Relaxed structures: amorphous Sb33Se67

A learned potential made each cell by melting and quenching, and DFT then relaxed it at 0 K.

A cell of the glass, with its volume free (Sb32Se65), relaxed in r2SCAN+rVV10:
97
Lattice="14.3459 0 0 0 14.3459 0 0 0 14.3459" pbc="T T T"
Sb 11.866 13.217 0.049
Se 2.156 4.79 0.052
Se 4.605 12.293 0.103
Se 12.083 1.557 0.184
Sb 8.104 11.712 0.253
Se 8.662 3.758 0.519
Se 0.842 13.758 0.839
Sb 11.209 8.034 1.102
Se 13.932 10.232 1.13
Se 5.634 5.986 1.334
Se 1.82 10.924 1.492
Se 5.811 1.109 1.572
Se 8.758 7.708 1.922
Sb 3.878 13.72 2.141
Se 2.946 8.882 2.227
Se 12.251 5.919 2.444
Se 11.517 13.112 2.592
Sb 0.686 7.6 2.669
Sb 5.916 10.463 2.795
Se 8.239 11.643 2.825
Sb 0.8 3.633 2.886
Sb 8.882 1.379 3.064
Sb 9.895 4.863 3.143
Se 3.025 2.347 3.326
Sb 13.15 11.187 3.509
Se 2.231 5.686 3.557
Se 7.172 3.277 3.78
Se 11.051 9.715 3.867
Se 10.896 2.693 4.22
Se 4.618 12.237 4.16
Sb 14.101 0.71 4.308
Se 6.164 8.821 4.859
Se 0.313 8.789 4.95
Se 9.361 6.355 5.215
Se 8.24 14.333 5.16
Se 14.165 3.164 5.278
Sb 12.112 7.758 5.378
Se 12.442 13.817 5.835
Se 1.802 14.293 5.788
Sb 2.908 2.558 6.001
Sb 3.354 6.958 6.085
Sb 7.293 2.201 6.158
Se 4.944 4.789 6.226
Se 8.014 9.411 6.155
Se 4.999 0.956 6.363
Se 2.38 10.824 6.916
Sb 9.965 4.684 7.172
Se 11.434 9.264 7.412
Se 12.36 5.505 7.708
Se 1.655 5.907 7.69
Se 7.264 11.067 7.671
Sb 14.293 13.552 7.708
Se 4.631 8.163 8.079
Se 3.913 11.95 8.302
Se 8.709 0.007 8.413
Se 11.608 1.847 8.353
Se 9.829 12.252 8.355
Se 1.041 9.658 8.503
Se 13.947 1.715 8.591
Se 8.857 6.431 8.757
Sb 4.467 4.761 8.87
Se 2.869 2.686 9.213
Sb 11.239 7.403 9.23
Se 11.935 13.204 9.415
Se 6.547 3.263 9.507
Sb 4.96 1.204 9.652
Sb 2.639 7.773 9.662
Se 2.525 13.23 9.683
Sb 6.71 9.782 10.001
Se 8.73 0.528 10.68
Se 9.128 9.113 10.722
Se 12.445 11.363 10.811
Sb 11.145 1.641 10.937
Sb 1.21 10.848 11.034
Se 6.898 12.036 11.198
Se 10.108 4.011 11.27
Se 13.93 8.659 11.383
Sb 9.649 11.591 11.392
Se 3.441 9.723 11.575
Se 0.438 0.287 11.696
Se 13.674 3.786 11.874
Sb 1.52 5.252 11.965
Se 4.979 5.652 12.053
Se 4.165 1.463 12.313
Se 7.362 2.866 13.074
Se 10.715 6.942 13.07
Se 0.522 7.371 13.121
Se 1.662 13.131 13.118
Sb 6.106 0.182 13.524
Se 6.31 8.94 13.5
Sb 11.115 4.433 13.599
Sb 0.147 2.018 13.68
Sb 4.167 7.475 13.917
Se 10.313 10.528 13.887
Sb 4.882 3.835 13.963
Se 9.367 13.977 14.029
Sb 7.697 6.711 14.073

A cell of the glass, with its volume free (Sb34Se69), relaxed in r2SCAN+rVV10:
103
Lattice="14.591 0 0 0 14.591 0 0 0 14.591" pbc="T T T"
Se 4.164 4.706 0.075
Se 11.768 9.16 0.36
Sb 13.363 12.033 0.39
Se 0.316 3.338 0.539
Sb 9.137 8.937 0.739
Sb 13.815 5.729 0.894
Se 7.279 2.654 1.05
Se 11.145 1.754 1.229
Se 0.857 10.741 1.187
Se 7.904 12.033 1.378
Sb 5.937 13.794 1.367
Sb 10.383 4.466 1.547
Se 6.108 7.986 1.579
Se 3.47 1.346 1.74
Se 4.015 12.111 1.719
Sb 2.604 3.785 2.326
Se 1.741 6.694 2.593
Se 9.754 7.117 2.552
Sb 7.31 6.051 2.758
Se 12.46 12.885 2.96
Sb 13.917 0.457 3.11
Se 10.235 1.024 3.328
Se 12.625 4.759 3.267
Sb 0.156 11.358 3.692
Se 6.554 14.466 3.815
Se 12.502 9.106 3.913
Sb 8.241 12.474 3.94
Se 1.362 13.739 4.121
Se 4.573 4.46 4.194
Sb 3.783 7.038 4.203
Se 9.101 2.845 4.294
Sb 4.304 12.168 4.273
Se 1.084 3.062 4.464
Se 2.645 10.132 4.497
Se 6.456 10.589 4.476
Sb 0.144 5.707 4.797
Se 6.982 7.232 5.105
Se 10.581 9.482 5.251
Se 14.123 8.305 5.378
Se 13.101 0.963 5.634
Sb 11.22 3.629 5.804
Se 4.156 1.221 5.869
Se 10.188 5.977 6.166
Sb 3.051 3.529 6.343
Se 7.853 5.446 6.335
Se 2.246 6.568 6.288
Se 13.824 11.397 6.607
Se 7.41 13.721 7.012
Sb 0.014 13.923 7.003
Sb 11.23 11.321 7.077
Se 13.709 4.902 7.187
Sb 10.616 0.198 7.266
Sb 2.343 9.875 7.267
Sb 6.176 1.856 7.376
Sb 6.049 10.994 7.425
Se 4.617 8.715 7.459
Se 8.201 9.509 7.451
Se 3.087 12.374 7.771
Se 5.221 4.366 7.896
Se 10.271 2.628 8.076
Sb 12.265 7.327 8.059
Se 1.644 1.914 8.611
Se 12.618 14.065 8.813
Se 8.829 13.692 8.908
Se 11.442 9.791 9.133
Sb 1.119 5.743 9.281
Se 14.132 2.424 9.443
Se 5.031 0.873 9.544
Se 14.383 7.915 9.579
Se 8.962 6.476 9.697
Sb 8.435 9.078 10.026
Se 6.6 11.671 10.075
Sb 1.773 12.255 10.124
Se 2.323 9.689 10.235
Sb 4.147 3.228 10.292
Se 11.23 6.305 10.269
Se 6.039 7.96 10.515
Sb 7.715 1.674 10.91
Se 14.292 4.234 10.977
Sb 4.764 10.344 11.19
Se 2.975 6.486 11.264
Se 6.265 3.765 11.824
Se 3.511 12.661 11.911
Sb 11.774 13.668 11.872
Se 13.414 11.523 12.052
Sb 11.654 9.52 12.344
Se 2.654 1.892 12.371
Se 9.499 11.085 12.447
Se 9.902 1.998 12.464
Se 6.866 14.486 12.571
Sb 1.876 4.255 13.145
Se 14.366 7.067 13.068
Se 2.009 7.678 13.119
Se 13.228 0.792 13.214
Se 8.783 7.403 13.253
Sb 6.139 7.39 13.374
Se 5.287 9.87 13.642
Se 10.376 12.759 13.907
Se 11.742 5.136 14.062
Sb 4.841 2.206 14.173
Sb 8.768 0.655 14.354
Se 0.263 14.166 14.442
Se 8.097 4.593 14.56

A cell of the glass, with its volume free (Sb32Se65), relaxed in r2SCAN+rVV10:
97
Lattice="14.3777 0 0 0 14.3777 0 0 0 14.3777" pbc="T T T"
Se 8.906 4.824 0.218
Se 4.701 10.141 0.226
Se 8.234 11.604 0.189
Se 1 8.691 0.324
Se 11.622 1.378 0.423
Se 11.941 6.606 0.557
Sb 3.288 2.947 1.099
Se 6.785 9.954 1.256
Se 11.794 10.127 1.429
Sb 11.273 13.227 1.404
Sb 0.22 0.579 1.452
Se 2.66 5.502 1.649
Sb 6.84 4.447 1.719
Se 7.869 1.68 1.766
Sb 14.303 10.145 2.225
Sb 0.104 4.991 2.36
Se 6.169 7.037 2.387
Se 2.543 13.863 2.37
Se 5.836 0.785 2.55
Se 10.9 2.838 3.225
Se 13.157 13.573 3.164
Sb 9.832 9.787 3.337
Se 4.561 2.591 3.398
Se 9.482 13.214 3.357
Se 0.521 2.663 3.504
Se 3.165 8.618 3.665
Se 9.885 7.209 3.784
Se 13.624 8.205 3.796
Sb 3.925 6.163 3.957
Sb 8.811 1.775 4.309
Se 1.799 12.1 4.779
Sb 2.443 0.263 4.982
Sb 7.544 7.119 4.969
Se 7.372 9.879 5.057
Sb 12.575 2.252 5.158
Se 7.698 4.115 5.169
Se 1.489 5.572 5.256
Sb 1.245 8.119 5.436
Se 11.242 10.425 5.44
Se 12.375 4.825 5.553
Sb 10.805 13.013 5.614
Se 4.627 13.844 6.166
Sb 4.697 10.023 6.555
Se 10.367 1.647 6.823
Se 8.481 12.987 6.835
Se 4.036 3.407 6.875
Se 0.966 11.48 6.912
Se 4.611 7.381 6.981
Sb 9.606 4.287 7.098
Sb 5.843 1.587 7.155
Sb 8.588 10.436 7.343
Se 9.044 7.123 7.435
Se 12.69 7.658 7.4
Se 0.528 14.218 7.495
Se 0.335 2.37 7.575
Sb 13.708 5.26 7.763
Se 2.72 10.669 8.303
Se 14.307 8.815 8.621
Se 6.24 10.451 8.616
Sb 2.742 2.27 8.944
Se 7.804 3.618 8.927
Se 3.469 7.457 9.11
Se 11.486 12.73 9.103
Sb 12.263 1.914 9.328
Se 11.742 4.482 9.342
Sb 7.339 7.042 9.411
Se 5.189 1.362 9.705
Se 1.411 14.217 9.734
Sb 3.914 12.903 10.29
Se 13.319 11.924 10.375
Se 13.069 9.605 10.474
Se 9.692 12.144 10.536
Se 8.538 5.07 10.625
Sb 8.15 14.29 10.56
Se 2.066 4.035 10.665
Sb 4.251 5.537 10.705
Se 8.604 8.899 10.769
Se 10.193 1.763 11.07
Se 6.381 12.149 11.476
Se 13.684 1.985 11.607
Se 2.468 11.003 11.592
Se 13.877 6.538 11.719
Se 10.086 7.614 12.066
Se 3.007 7.226 12.233
Sb 5.038 8.946 12.224
Se 3.234 0.174 12.284
Sb 11.942 0.26 12.484
Se 8.03 0.622 13.049
Sb 12.506 4.78 13.069
Se 6.383 6.911 13.142
Sb 13.116 8.404 13.424
Sb 2.381 12.499 13.72
Sb 6.317 13.213 13.828
Se 14.202 12.867 13.917
Se 5.299 3.629 14.079
Sb 8.662 7.411 14.309
Se 0.164 3.804 14.364

A cell of the glass, with its volume free (Sb34Se69), relaxed in r2SCAN+rVV10:
103
Lattice="14.6005 0 0 0 14.6005 0 0 0 14.6005" pbc="T T T"
Se 11.947 2.601 0.162
Se 3.831 7.767 0.166
Se 11.101 9.593 0.292
Se 5.225 3.213 0.969
Se 2.675 0.574 1.051
Sb 10.6 14.453 1.145
Se 9.806 5.667 1.321
Sb 12.238 7.468 1.406
Se 6.43 14.232 1.506
Sb 5.157 12.015 1.82
Sb 0.498 2.819 1.922
Sb 8.523 9.7 2.034
Se 13.043 14.314 2.06
Se 3.334 6.641 2.177
Sb 13.584 11.006 2.202
Se 14.415 8.523 2.365
Sb 11.263 3.748 2.453
Se 1.473 11.743 2.605
Se 13.654 4.969 2.662
Se 7.047 7.559 2.711
Se 10.075 12.411 2.732
Se 9.266 1.432 2.811
Sb 4.177 1.786 2.912
Sb 4.684 8.444 3.442
Se 2.33 3.422 3.75
Se 10.496 9.137 3.694
Se 6.832 11.162 3.731
Sb 7.993 13.764 3.652
Se 6.656 4.545 3.775
Se 3.916 13.898 4.218
Se 6.251 2.356 4.654
Sb 12.711 13.918 4.66
Se 0.596 0.128 4.762
Se 10.349 5.248 5.033
Se 12.322 2.294 5.179
Se 13.377 11.348 5.228
Se 1.884 9.031 5.251
Sb 1.345 11.663 5.258
Se 5.836 14.147 5.41
Sb 9.599 7.677 5.625
Se 4.47 6.97 5.661
Se 6.482 5.728 5.768
Sb 12.802 5.835 5.925
Se 9.246 14.002 6.057
Sb 9.867 1.91 6.253
Sb 0.136 2.121 6.434
Se 3.32 4.154 6.923
Se 11.851 8.083 6.888
Sb 6.707 9.279 6.887
Se 3.261 1.818 7.227
Se 4.71 10.857 7.345
Se 8.628 10.997 7.263
Se 0.617 6.764 7.547
Sb 2.313 8.88 7.812
Se 7.02 2.993 8.125
Se 12.642 4.315 8.073
Se 11.041 1.129 8.42
Se 3.006 13.449 8.363
Se 14.33 0.629 8.531
Se 8.746 4.531 8.474
Se 0.617 10.68 8.456
Sb 5.664 13.062 8.744
Se 11.643 11.973 8.838
Sb 9.781 9.463 9.064
Sb 3.187 5.386 9.18
Sb 9.602 13.714 9.172
Se 7.302 8.342 9.283
Sb 2.071 1.152 9.508
Sb 14.061 5.832 9.651
Se 7.747 1.523 9.862
Se 1.282 4.007 10.31
Sb 2.287 11.746 10.343
Se 10.613 6.347 10.493
Se 5.106 4.297 10.594
Se 5.607 0.683 10.652
Sb 8.075 5.839 10.785
Se 5.873 11.468 10.769
Se 13.058 9.23 11.035
Se 11.835 3.147 11.085
Se 0.161 13.011 11.173
Se 1.952 8.12 11.442
Sb 12.004 11.585 11.402
Se 4.299 7.87 11.526
Se 9.472 10.39 11.563
Se 12.169 0.925 11.745
Se 10.083 14.422 11.749
Se 3.341 14.037 12.053
Se 4.536 5.719 12.478
Sb 11.093 8.187 12.505
Sb 5.846 13.306 12.633
Se 8.257 3.759 12.728
Sb 10.983 4.497 13.223
Se 8.163 7.596 13.337
Se 13.045 6.544 13.614
Se 2.874 11.045 13.641
Sb 1.069 12.925 13.72
Se 8.386 12.167 13.837
Sb 3.351 2.424 13.923
Sb 1.47 8.865 14.01
Se 13.816 11.156 14.131
Se 6.451 10.912 14.246
Se 1.418 4.093 14.477
Sb 7.466 5.493 14.558

A cell of the glass, with its volume free (Sb32Se65), relaxed in r2SCAN+rVV10:
97
Lattice="14.2714 0 0 0 14.2714 0 0 0 14.2714" pbc="T T T"
Se 9.995 13.314 0.126
Se 10.626 9.582 0.302
Se 2.174 0.86 0.649
Se 6.12 7.983 0.727
Sb 13.442 6.265 0.769
Se 4.964 12.472 0.954
Se 2.537 7.22 1.131
Sb 3.891 9.987 1.147
Sb 4.91 5.761 1.273
Sb 8.833 7.257 1.293
Se 12.579 1.614 1.48
Se 12.545 9.085 1.661
Se 1.485 11.082 1.745
Sb 10.082 1.003 1.87
Se 7.762 4.77 1.853
Sb 0.213 13.897 1.855
Se 7.625 9.066 2.866
Se 6.967 0.513 2.95
Se 0.807 3.226 3.077
Se 4.509 2.628 3.248
Se 10.645 6.366 3.295
Sb 5.829 12.463 3.415
Se 2.783 4.261 3.736
Se 0.251 8.053 3.92
Se 9.371 10.404 3.874
Se 10.401 13.687 3.933
Sb 1.382 10.338 4.22
Sb 8.408 5.172 4.33
Sb 11.832 8.697 4.26
Se 3.893 9.45 4.325
Se 13.134 11.706 4.279
Se 3.563 13.457 4.335
Se 0.59 1.493 4.679
Se 9.708 2.968 4.668
Se 5.749 3.351 5.127
Sb 8.369 0.565 5.325
Sb 11.985 0.954 5.897
Se 13.529 5.136 6.032
Se 6.019 7.323 6.048
Sb 8.357 10.304 6.302
Se 7.147 12.621 6.336
Se 13.301 12.909 6.293
Se 2.435 6.692 6.428
Se 6.171 1.575 6.543
Sb 0.877 3.088 6.824
Se 1.707 11.081 6.806
Sb 3.763 12.772 6.793
Se 9.996 7.059 6.854
Sb 3.95 8.726 6.889
Se 13.258 8.781 7.12
Se 9.913 0.504 7.493
Sb 11.291 4.7 7.571
Se 10.403 10.972 7.716
Se 2.68 0.701 7.77
Se 7.446 4.665 7.938
Sb 0.412 6.697 8.148
Se 13.2 2.032 8.18
Sb 7.112 7.213 8.421
Sb 4.035 4.726 8.577
Sb 11.152 8.554 8.645
Sb 0.83 13.895 9.301
Sb 0.156 10.556 9.429
Se 1.602 4.701 9.566
Se 12.449 5.931 9.552
Se 9.014 4.485 9.714
Se 4.815 6.902 9.732
Se 6.258 10.156 9.724
Se 1.475 8.382 9.899
Sb 8.217 1.954 10.113
Se 4.809 2.685 10.074
Se 2.352 11.889 10.137
Se 7.921 13.295 10.525
Se 10.701 1.383 10.771
Sb 8.608 10.728 10.757
Se 11.668 12.363 11.065
Se 1.085 0.934 11.509
Se 12.932 10.446 11.629
Se 13.274 3.987 11.71
Se 4.673 13.959 11.702
Se 8.568 7.594 11.771
Se 11.066 3.381 12.104
Sb 5.845 8.914 12.102
Sb 10.988 7.899 12.462
Se 7.605 2.182 12.692
Sb 4.949 2.557 12.655
Sb 2.438 6.895 12.848
Se 14.142 7.402 12.842
Se 3.488 10.069 12.835
Sb 2.36 13.38 12.926
Se 5.259 5.247 13.018
Sb 6.982 13.503 12.971
Sb 12.115 14.122 13.067
Se 7.496 10.737 13.186
Se 2.214 4.236 13.295
Se 0.012 3.672 13.902
Se 11.071 5.777 14.046
Se 13.662 12.368 14.199

A cell of the glass, with its volume free (Sb34Se69), relaxed in r2SCAN+rVV10:
103
Lattice="14.5746 0 0 0 14.5746 0 0 0 14.5746" pbc="T T T"
Sb 13.793 11.087 0.084
Sb 10.438 6.389 0.268
Se 10.669 1.61 0.409
Sb 4.102 6.794 0.386
Sb 8.561 3.134 0.527
Se 6.88 7.189 0.5
Sb 3.081 11.928 0.659
Se 2.444 0.032 0.842
Se 14.524 2.31 1.161
Se 3.143 9.063 1.313
Se 10.815 13.087 1.613
Se 7.955 10.274 1.72
Se 11.613 10.856 1.663
Sb 12.15 3.104 2.009
Se 0.874 11.275 2.102
Se 9.564 5.008 2.235
Sb 14.437 14.49 2.183
Se 11.687 7.968 2.64
Se 3.17 2.993 2.765
Se 14.127 5.42 3.09
Se 4.176 6.236 3.057
Sb 5.263 9.395 3.11
Sb 3.487 0.451 3.21
Se 5.009 12.013 3.288
Se 6.426 1.069 3.535
Sb 7.6 12.016 3.65
Sb 5.522 3.68 3.696
Se 8.787 1.623 3.845
Sb 1.842 7.316 3.848
Se 11.168 13.633 3.932
Se 12.587 0.949 3.984
Sb 9.356 8.587 4.048
Se 1.249 14.512 4.405
Sb 12.854 11.116 4.575
Sb 12.559 6.748 4.735
Sb 0.587 3.752 4.913
Se 9.067 3.606 5.023
Se 3.468 9.021 5.226
Se 7.138 10.053 5.296
Se 2.181 11.054 5.326
Se 10.458 10.584 5.41
Se 14.082 8.704 5.521
Se 1.966 5.714 5.924
Se 9.525 6.735 5.997
Se 4.759 3.465 6.179
Se 7.101 6.778 6.19
Se 12.91 4.098 6.297
Se 4.114 14.412 6.465
Sb 6.288 1.293 6.644
Se 13.53 12.746 6.627
Se 8.995 3.024 7.35
Se 1.149 1.842 7.382
Sb 4.864 12.05 7.42
Sb 10.117 0.538 7.468
Se 2.334 11.38 7.627
Se 8.06 13.46 7.584
Se 13.452 2.294 7.851
Se 4.469 6.942 8.141
Sb 6.549 5.244 8.243
Se 11.9 12.706 8.368
Sb 7.84 8.792 8.547
Se 0.555 7.575 8.691
Sb 13.588 9.712 8.672
Se 2.433 3.085 9.002
Se 11.227 8.647 9.125
Se 5.26 8.898 9.156
Se 6.037 1.704 9.377
Sb 3.548 0.513 9.631
Sb 14.375 4.656 9.83
Se 8.131 6.549 9.863
Se 5.022 12.601 9.915
Se 9.9 1.056 9.975
Se 0.892 13.452 10.017
Sb 13.029 14.557 10.084
Sb 7.535 14.162 10.159
Se 8.03 10.663 10.445
Se 11.828 5.093 10.462
Sb 10.709 10.63 10.782
Se 0.93 6.886 10.939
Se 13.837 10.274 11.209
Se 3.686 4.671 11.252
Se 0.013 2.928 11.817
Sb 6.067 4.205 12.13
Se 3.62 0.676 12.198
Sb 12.978 8.015 12.226
Sb 11.931 3.372 12.384
Se 12.608 13.816 12.407
Se 4.601 7.911 12.471
Sb 1.141 14.062 12.521
Se 6.738 7.019 12.724
Se 7.553 1.369 12.772
Se 10.539 9.153 12.906
Se 1.959 11.589 12.916
Se 9.219 4.704 13.083
Sb 2.58 3.554 13.384
Se 5.753 12.404 13.396
Se 9.392 12.596 13.365
Sb 7.714 10.616 13.529
Se 12.68 4.975 14.42
Se 1.722 5.827 14.449
Se 5.085 4.079 14.513
Se 14.156 8.538 14.509
Sb 7.492 14.038 14.464
